Relaxed surfaces of Ga2CrCo (Fm-3m)

Miller indices refer to the conventional cell with roughly a = 5.9 Å. A slab's termination, or an adsorbate's site, needn't be the most stable one. Unless it was free, the lattice is the bulk crystal's, which may come from another functional.

A (110) slab (12 Co, 12 Cr and 24 Ga atoms, net moment 40.6 μB), relaxed in r2SCAN:
48
Lattice="7.217 0 0 2.2962 6.842 0 0 0 24.8626" pbc="T T F"
Ga 5.897 4.177 6.899
Ga 8.373 6.086 6.899
Ga 1.116 0.865 6.986
Ga 3.64 2.556 6.986
Cr 1.214 3.509 7.099
Cr 5.839 6.754 7.099
Co 5.987 1.711 7.297
Co 3.526 5.132 7.348
Ga 4.764 0.859 9.207
Ga 7.209 2.562 9.207
Cr 4.8 3.481 9.245
Cr 9.47 6.782 9.245
Co 2.378 1.711 9.327
Ga 2.318 4.23 9.298
Ga 4.735 6.033 9.298
Co 7.135 5.132 9.419
Ga 1.202 0.825 11.337
Ga 3.555 2.596 11.337
Cr 3.682 0.042 11.378
Co 5.987 1.711 11.403
Cr 8.291 3.379 11.378
Ga 5.906 4.286 11.412
Co 3.526 5.132 11.395
Ga 8.364 5.977 11.412
Cr 0.074 0.042 13.485
Ga 4.81 0.825 13.526
Co 2.378 1.711 13.459
Ga 7.163 2.596 13.526
Cr 4.683 3.379 13.485
Ga 2.298 4.286 13.45
Co 7.135 5.132 13.467
Ga 4.755 5.977 13.45
Co 3.526 5.132 15.444
Co 5.987 1.711 15.536
Cr 1.191 3.481 15.617
Ga 5.927 4.23 15.565
Ga 8.343 6.033 15.565
Cr 5.861 6.782 15.617
Ga 1.156 0.859 15.656
Ga 3.601 2.562 15.656
Co 7.135 5.132 17.515
Co 2.378 1.711 17.565
Cr 4.823 3.509 17.764
Cr 9.447 6.754 17.764
Ga 4.725 0.865 17.876
Ga 7.249 2.556 17.876
Ga 2.288 4.177 17.963
Ga 4.764 6.086 17.963

A (111) slab (16 Co, 16 Cr and 32 Ga atoms, net moment 57.4 μB), relaxed in r2SCAN:
64
Lattice="7.217 0 0 0 8.4278 0 0 0 27.8927" pbc="T T F"
Cr 1.251 6.391 7.302
Cr 4.86 8.357 7.302
Ga 2.325 0.228 7.845
Ga 5.934 6.093 7.845
Ga 5.978 2.217 7.895
Ga 2.37 4.103 7.895
Co 3.549 2.097 8.888
Co 7.158 4.224 8.888
Co 3.52 6.359 8.862
Co 7.129 8.39 8.862
Ga 1.128 2.16 9.264
Ga 4.737 4.161 9.264
Ga 4.663 0.045 9.769
Ga 1.054 6.276 9.769
Cr 2.145 0.073 10.484
Cr 6.023 2.134 10.533
Cr 2.415 4.187 10.533
Cr 5.754 6.248 10.484
Ga 3.532 2.086 11.335
Ga 7.141 4.235 11.335
Ga 3.41 6.374 11.417
Ga 7.018 8.375 11.417
Co 1.068 2.095 12.273
Co 4.677 4.226 12.273
Co 1.048 6.322 12.284
Co 4.657 8.427 12.284
Ga 5.853 2.078 13.085
Ga 2.244 4.243 13.085
Ga 5.868 6.344 13.068
Ga 2.259 8.404 13.068
Cr 3.397 2.115 13.885
Cr 7.005 4.206 13.885
Cr 3.492 6.329 14.008
Cr 7.1 8.42 14.008
Ga 4.644 0.029 14.807
Ga 1.021 2.13 14.825
Ga 4.629 4.191 14.825
Ga 1.036 6.292 14.807
Co 2.212 0.012 15.62
Co 5.84 2.108 15.609
Co 2.232 4.213 15.609
Co 5.82 6.309 15.62
Ga 3.479 2.16 16.476
Ga 7.088 4.161 16.476
Ga 6.965 0.021 16.558
Ga 3.356 6.3 16.558
Cr 1.135 2.034 17.409
Cr 4.743 4.286 17.409
Cr 0.865 6.347 17.359
Cr 4.474 8.401 17.359
Ga 5.834 2.062 18.124
Ga 2.226 4.259 18.124
Ga 5.76 6.374 18.629
Ga 2.152 8.375 18.629
Co 6.948 0.01 19.005
Co 3.368 2.145 19.031
Co 6.977 4.176 19.031
Co 3.339 6.311 19.005
Ga 0.955 1.879 20.048
Ga 4.563 4.442 20.048
Ga 0.91 6.431 19.998
Ga 4.519 8.317 19.998
Cr 5.637 2.177 20.591
Cr 2.029 4.143 20.591

A (211) slab (20 Co, 20 Cr and 40 Ga atoms, net moment 67.4 μB), relaxed in r2SCAN:
80
Lattice="8.4278 0 0 4.2139 10.2643 0 0 0 25.2045" pbc="T T F"
Ga 4.201 7.686 7.077
Ga 8.443 7.736 7.102
Ga 4.251 2.646 7.247
Ga 8.41 2.62 7.223
Cr 12.534 10.217 7.215
Cr 4.299 0.003 7.269
Co 4.231 5.11 7.51
Co 8.427 5.116 7.483
Ga 6.325 6.288 7.62
Ga 10.549 6.195 7.891
Ga 2.084 0.939 8.19
Ga 6.323 1.128 8.235
Cr 2.105 3.633 8.295
Cr 6.348 3.798 8.32
Co 6.313 8.639 8.363
Co 10.537 8.662 8.396
Cr 4.233 6.723 9.496
Cr 8.422 6.693 9.477
Ga 4.248 9.345 9.613
Ga 8.386 9.302 9.602
Co 8.431 1.666 9.659
Ga 4.213 4.188 9.715
Ga 8.445 4.187 9.734
Co 4.186 1.621 9.771
Cr 10.496 10.261 10.645
Ga 2.084 2.577 10.746
Ga 6.328 2.568 10.738
Ga 6.331 7.642 10.658
Ga 10.538 7.634 10.695
Cr 2.136 0.033 10.759
Co 2.117 5.087 10.881
Co 6.321 5.059 10.919
Ga 8.406 0.738 12.019
Ga 4.208 5.893 11.967
Ga 8.445 5.911 11.959
Co 4.239 8.447 11.988
Co 8.419 8.443 11.988
Ga 4.229 0.715 12.106
Cr 4.204 3.255 12.059
Cr 8.423 3.292 12.113
Cr 6.326 6.799 13.091
Cr 10.545 6.837 13.146
Ga 10.52 9.376 13.098
Co 2.082 1.644 13.216
Co 6.33 1.648 13.216
Ga 2.113 4.198 13.238
Ga 6.304 4.18 13.246
Ga 6.343 9.353 13.185
Co 4.204 5.004 14.323
Co 8.427 5.033 14.286
Cr 4.185 10.058 14.445
Ga 8.418 2.449 14.547
Ga 4.211 2.457 14.51
Ga 4.237 7.514 14.458
Ga 8.421 7.523 14.467
Cr 8.466 10.094 14.56
Co 10.563 8.47 15.434
Ga 6.304 5.905 15.471
Ga 10.536 5.903 15.49
Co 6.318 8.425 15.546
Ga 2.072 0.746 15.592
Ga 6.363 0.789 15.603
Cr 2.088 3.368 15.709
Cr 6.326 3.399 15.727
Co 4.211 1.429 16.808
Co 8.436 1.452 16.841
Cr 8.401 6.293 16.884
Cr 4.216 6.459 16.909
Ga 8.425 8.963 16.969
Ga 4.237 9.152 17.015
Ga 4.2 3.896 17.314
Ga 8.424 3.803 17.585
Co 2.09 4.981 17.694
Co 6.322 4.975 17.721
Cr 10.449 10.089 17.935
Ga 10.498 7.445 17.957
Ga 6.338 7.472 17.982
Cr 6.428 10.138 17.989
Ga 2.119 2.405 18.128
Ga 6.306 2.355 18.103

A (210) slab (16 Co, 16 Cr and 32 Ga atoms, net moment 55 μB), relaxed in r2SCAN:
64
Lattice="7.217 0 0 2.2962 10.8555 0 0 0 24.9038" pbc="T T F"
Ga 5.625 7.64 7.285
Ga 4.506 10.118 7.319
Cr 6.19 2.784 7.594
Co 4.666 5.423 7.963
Ga 2.264 5.527 8.001
Cr 3.143 8.017 7.981
Co 9.413 10.786 8.015
Ga 7.932 8.787 8.104
Ga 4.682 0.596 8.157
Ga 3.604 3.232 8.197
Cr 7.268 6.406 8.97
Cr 2.311 1.196 9.061
Co 1.127 3.733 9.211
Co 5.767 9.221 9.29
Ga 5.893 4.267 9.712
Ga 7.056 1.63 9.751
Ga 4.681 6.975 9.813
Ga 3.396 9.778 9.875
Cr 8.134 10.276 10.329
Cr 3.39 4.764 10.388
Co 2.221 7.527 10.471
Co 4.661 2.114 10.629
Ga 8.214 5.347 11.135
Ga 7.015 8.043 11.073
Ga 5.727 10.829 11.121
Ga 2.192 2.64 11.184
Co 1.06 0.509 11.848
Cr 6.938 3.156 11.809
Co 5.845 5.897 11.777
Cr 4.529 8.586 11.809
Ga 3.446 6.364 12.425
Ga 2.135 9.257 12.425
Ga 5.901 0.93 12.479
Ga 4.59 3.823 12.478
Cr 3.507 1.601 13.095
Co 2.191 4.289 13.127
Cr 8.315 7.03 13.094
Co 6.976 9.678 13.056
Ga 5.845 7.546 13.72
Ga 1.022 2.143 13.831
Ga 7.039 4.839 13.769
Ga 4.606 10.213 13.783
Co 3.376 8.072 14.275
Co 5.815 2.659 14.433
Cr 4.646 5.422 14.516
Cr 9.416 10.766 14.575
Ga 4.641 0.409 15.029
Ga 3.355 3.212 15.091
Ga 2.144 5.919 15.192
Ga 8.197 8.556 15.153
Co 2.27 0.966 15.614
Co 6.909 6.453 15.693
Cr 5.726 8.99 15.843
Cr 7.986 3.78 15.934
Ga 4.433 6.954 16.707
Ga 3.355 9.59 16.747
Ga 7.322 1.399 16.8
Cr 4.894 2.169 16.923
Ga 5.773 4.659 16.903
Co 3.371 4.763 16.941
Co 8.137 10.256 16.889
Cr 1.846 7.402 17.31
Ga 3.53 0.069 17.585
Ga 2.411 2.546 17.619

A (110) slab with H added as an adsorbate (12 Co, 12 Cr, 24 Ga and 1 H atoms, net moment 39.2 μB), relaxed in r2SCAN with the first 24 atoms held:
49
Lattice="7.217 0 0 2.2962 6.842 0 0 0 24.8626" pbc="T T F"
Ga 5.897 4.177 5.65
Ga 8.373 6.086 5.65
Ga 1.116 0.865 5.736
Ga 3.64 2.556 5.736
Cr 1.214 3.509 5.849
Cr 5.839 6.754 5.849
Co 5.987 1.711 6.047
Co 3.526 5.132 6.098
Ga 4.764 0.859 7.957
Ga 7.209 2.562 7.957
Cr 4.8 3.481 7.995
Ga 2.318 4.23 8.048
Ga 4.735 6.033 8.048
Cr 9.47 6.782 7.995
Co 2.378 1.711 8.077
Co 7.135 5.132 8.169
Cr 3.682 0.042 10.128
Ga 1.202 0.825 10.087
Ga 3.555 2.596 10.087
Cr 8.291 3.379 10.128
Co 3.526 5.132 10.146
Co 5.987 1.711 10.154
Ga 5.906 4.286 10.162
Ga 8.364 5.977 10.162
Cr 0.038 0.018 12.241
Co 2.377 1.712 12.198
Cr 4.715 3.407 12.242
Ga 2.299 4.264 12.198
Co 7.134 5.134 12.222
Ga 4.75 6.003 12.198
Ga 4.783 0.836 12.291
Ga 7.187 2.589 12.291
Co 3.525 5.133 14.17
Co 5.986 1.713 14.304
Ga 5.932 4.237 14.328
Ga 8.335 6.032 14.331
Ga 1.161 0.87 14.392
Ga 3.592 2.555 14.394
Cr 1.2 3.486 14.395
Cr 5.848 6.781 14.395
Co 2.374 1.71 16.336
Co 7.132 5.136 16.275
Cr 4.805 3.503 16.522
Cr 9.46 6.769 16.526
Ga 4.729 0.861 16.616
Ga 7.243 2.569 16.621
Ga 2.282 4.188 16.703
Ga 4.765 6.082 16.703
H 2.377 1.698 17.823

A (110) slab with H added as an adsorbate (12 Co, 12 Cr, 24 Ga and 1 H atoms, net moment 38.9 μB), relaxed in r2SCAN with the first 24 atoms held:
49
Lattice="7.217 0 0 2.2962 6.842 0 0 0 24.8626" pbc="T T F"
Ga 5.897 4.177 5.65
Ga 8.373 6.086 5.65
Ga 1.116 0.865 5.736
Ga 3.64 2.556 5.736
Cr 1.214 3.509 5.849
Cr 5.839 6.754 5.849
Co 5.987 1.711 6.047
Co 3.526 5.132 6.098
Ga 4.764 0.859 7.957
Ga 7.209 2.562 7.957
Cr 4.8 3.481 7.995
Ga 2.318 4.23 8.048
Ga 4.735 6.033 8.048
Cr 9.47 6.782 7.995
Co 2.378 1.711 8.077
Co 7.135 5.132 8.169
Cr 3.682 0.042 10.128
Ga 1.202 0.825 10.087
Ga 3.555 2.596 10.087
Cr 8.291 3.379 10.128
Co 3.526 5.132 10.146
Co 5.987 1.711 10.154
Ga 5.906 4.286 10.162
Ga 8.364 5.977 10.162
Cr 0.074 0.053 12.216
Co 2.383 1.713 12.22
Cr 4.68 3.366 12.219
Ga 2.299 4.297 12.227
Co 7.133 5.13 12.224
Ga 4.754 5.967 12.23
Ga 4.824 0.825 12.259
Ga 7.151 2.597 12.263
Co 5.989 1.708 14.28
Ga 5.9 4.246 14.301
Co 3.522 5.137 14.258
Ga 8.353 6.011 14.307
Ga 1.158 0.835 14.401
Ga 3.614 2.601 14.429
Cr 8.363 3.45 14.377
Cr 5.922 6.828 14.375
Co 2.39 1.719 16.306
Co 7.078 5.089 16.291
Cr 9.369 6.737 16.516
Ga 7.281 2.495 16.606
Cr 4.885 3.513 16.576
Ga 4.681 6.104 16.6
Ga 4.672 0.834 16.727
Ga 2.275 4.162 16.731
H 6.214 4.437 17.508

A (110) slab with CH3 added as an adsorbate (1 C, 12 Co, 12 Cr, 24 Ga and 3 H atoms, net moment 40.5 μB), relaxed in r2SCAN with the first 24 atoms held:
52
Lattice="7.217 0 0 2.2962 6.842 0 0 0 24.8626" pbc="T T F"
Ga 5.897 4.177 5.65
Ga 8.373 6.086 5.65
Ga 1.116 0.865 5.736
Ga 3.64 2.556 5.736
Cr 1.214 3.509 5.849
Cr 5.839 6.754 5.849
Co 5.987 1.711 6.047
Co 3.526 5.132 6.098
Ga 4.764 0.859 7.957
Ga 7.209 2.562 7.957
Cr 4.8 3.481 7.995
Ga 2.318 4.23 8.048
Ga 4.735 6.033 8.048
Cr 9.47 6.782 7.995
Co 2.378 1.711 8.077
Co 7.135 5.132 8.169
Cr 3.682 0.042 10.128
Ga 1.202 0.825 10.087
Ga 3.555 2.596 10.087
Cr 8.291 3.379 10.128
Co 3.526 5.132 10.146
Co 5.987 1.711 10.154
Ga 5.906 4.286 10.162
Ga 8.364 5.977 10.162
Cr 0.071 0.041 12.239
Co 2.38 1.696 12.195
Cr 4.691 3.377 12.22
Ga 2.299 4.281 12.206
Co 7.138 5.138 12.217
Ga 4.75 5.975 12.202
Ga 4.803 0.823 12.282
Ga 7.184 2.596 12.284
Co 3.501 5.112 14.245
Co 5.998 1.72 14.289
Ga 5.958 4.239 14.271
Ga 8.332 6.047 14.316
Ga 1.139 0.863 14.426
Ga 3.602 2.527 14.363
Cr 1.216 3.494 14.394
Cr 5.837 6.766 14.385
Co 2.337 1.769 16.31
Co 7.107 5.208 16.282
Cr 4.833 3.623 16.424
Ga 4.675 1.017 16.536
Ga 7.212 2.598 16.617
Cr 9.356 6.799 16.564
Ga 2.33 4.192 16.701
Ga 4.737 6.179 16.745
C 8.578 5.416 18.227
H 7.479 5.344 18.331
H 8.886 6.39 18.644
H 1.76 4.675 18.925

A (110) slab with CH3 added as an adsorbate (1 C, 12 Co, 12 Cr, 24 Ga and 3 H atoms, net moment 39.6 μB), relaxed in r2SCAN with the first 24 atoms held:
52
Lattice="7.217 0 0 2.2962 6.842 0 0 0 24.8626" pbc="T T F"
Ga 5.897 4.177 5.65
Ga 8.373 6.086 5.65
Ga 1.116 0.865 5.736
Ga 3.64 2.556 5.736
Cr 1.214 3.509 5.849
Cr 5.839 6.754 5.849
Co 5.987 1.711 6.047
Co 3.526 5.132 6.098
Ga 4.764 0.859 7.957
Ga 7.209 2.562 7.957
Cr 4.8 3.481 7.995
Ga 2.318 4.23 8.048
Ga 4.735 6.033 8.048
Cr 9.47 6.782 7.995
Co 2.378 1.711 8.077
Co 7.135 5.132 8.169
Cr 3.682 0.042 10.128
Ga 1.202 0.825 10.087
Ga 3.555 2.596 10.087
Cr 8.291 3.379 10.128
Co 3.526 5.132 10.146
Co 5.987 1.711 10.154
Ga 5.906 4.286 10.162
Ga 8.364 5.977 10.162
Cr 0.022 0.01 12.247
Co 2.372 1.712 12.198
Cr 4.735 3.417 12.232
Ga 2.305 4.26 12.196
Co 7.138 5.137 12.239
Ga 4.745 6.01 12.198
Ga 4.774 0.84 12.299
Ga 7.182 2.576 12.28
Co 3.537 5.123 14.157
Co 5.975 1.729 14.31
Ga 5.966 4.268 14.347
Ga 3.599 2.581 14.364
Cr 1.187 3.44 14.367
Ga 8.324 6.026 14.358
Cr 5.807 6.799 14.404
Ga 1.077 0.807 14.456
Co 2.296 1.769 16.265
Co 7.2 5.294 16.398
Ga 4.612 1.025 16.511
Cr 4.841 3.594 16.513
Ga 2.386 4.272 16.467
Ga 7.221 2.646 16.63
Ga 4.621 6.143 16.684
Cr 9.235 6.839 16.689
C 7.907 5.76 18.32
H 8.759 6.426 18.623
H 8.147 4.813 18.805
H 7.048 6.196 18.833

A (110) slab with CH3 added as an adsorbate (1 C, 12 Co, 12 Cr, 24 Ga and 3 H atoms, net moment 39.2 μB), relaxed in r2SCAN with the first 24 atoms held:
52
Lattice="7.217 0 0 2.2962 6.842 0 0 0 24.8626" pbc="T T F"
Ga 5.897 4.177 5.65
Ga 8.373 6.086 5.65
Ga 1.116 0.865 5.736
Ga 3.64 2.556 5.736
Cr 1.214 3.509 5.849
Cr 5.839 6.754 5.849
Co 5.987 1.711 6.047
Co 3.526 5.132 6.098
Ga 4.764 0.859 7.957
Ga 7.209 2.562 7.957
Cr 4.8 3.481 7.995
Ga 2.318 4.23 8.048
Ga 4.735 6.033 8.048
Cr 9.47 6.782 7.995
Co 2.378 1.711 8.077
Co 7.135 5.132 8.169
Cr 3.682 0.042 10.128
Ga 1.202 0.825 10.087
Ga 3.555 2.596 10.087
Cr 8.291 3.379 10.128
Co 3.526 5.132 10.146
Co 5.987 1.711 10.154
Ga 5.906 4.286 10.162
Ga 8.364 5.977 10.162
Co 2.38 1.709 12.204
Cr 4.711 3.398 12.248
Ga 2.303 4.263 12.194
Co 7.135 5.127 12.221
Ga 4.754 5.995 12.193
Cr 0.05 0.019 12.25
Ga 4.79 0.829 12.285
Ga 7.185 2.584 12.284
Co 3.529 5.131 14.166
Co 5.99 1.702 14.294
Ga 5.925 4.222 14.334
Ga 8.344 6.028 14.328
Ga 1.184 0.876 14.423
Ga 3.585 2.538 14.416
Cr 1.197 3.481 14.376
Cr 5.855 6.771 14.38
Co 7.148 5.106 16.262
Co 2.407 1.715 16.438
Cr 4.825 3.439 16.539
Cr 9.474 6.774 16.528
Ga 4.742 0.806 16.593
Ga 7.252 2.555 16.584
Ga 2.33 4.219 16.617
Ga 4.758 6.016 16.642
C 2.395 1.892 18.492
H 2.102 0.936 18.928
H 3.382 2.145 18.885
H 1.701 2.645 18.876

A (110) slab (12 Co, 12 Cr and 24 Ga atoms, net moment 40.7 μB), relaxed in r2SCAN with the first 24 atoms held:
48
Lattice="7.217 0 0 2.2962 6.842 0 0 0 24.8626" pbc="T T F"
Ga 5.897 4.177 5.65
Ga 8.373 6.086 5.65
Ga 1.116 0.865 5.736
Ga 3.64 2.556 5.736
Cr 1.214 3.509 5.849
Cr 5.839 6.754 5.849
Co 5.987 1.711 6.047
Co 3.526 5.132 6.098
Ga 4.764 0.859 7.957
Ga 7.209 2.562 7.957
Cr 4.8 3.481 7.995
Ga 2.318 4.23 8.048
Ga 4.735 6.033 8.048
Cr 9.47 6.782 7.995
Co 2.378 1.711 8.077
Co 7.135 5.132 8.169
Cr 3.682 0.042 10.128
Ga 1.202 0.825 10.087
Ga 3.555 2.596 10.087
Cr 8.291 3.379 10.128
Co 3.526 5.132 10.146
Co 5.987 1.711 10.154
Ga 5.906 4.286 10.162
Ga 8.364 5.977 10.162
Cr 0.075 0.043 12.232
Co 2.377 1.711 12.211
Cr 4.682 3.378 12.235
Ga 2.298 4.288 12.198
Co 7.136 5.131 12.217
Ga 4.756 5.976 12.199
Ga 4.81 0.825 12.275
Ga 7.162 2.596 12.275
Co 3.528 5.131 14.192
Co 5.986 1.71 14.281
Ga 5.926 4.228 14.317
Ga 8.345 6.034 14.314
Ga 1.154 0.859 14.404
Ga 3.603 2.562 14.407
Cr 1.193 3.483 14.362
Cr 5.861 6.78 14.366
Co 2.379 1.707 16.314
Co 7.139 5.129 16.265
Cr 4.828 3.5 16.522
Cr 9.445 6.758 16.517
Ga 4.722 0.859 16.623
Ga 7.256 2.558 16.623
Ga 2.299 4.181 16.701
Ga 4.758 6.076 16.703
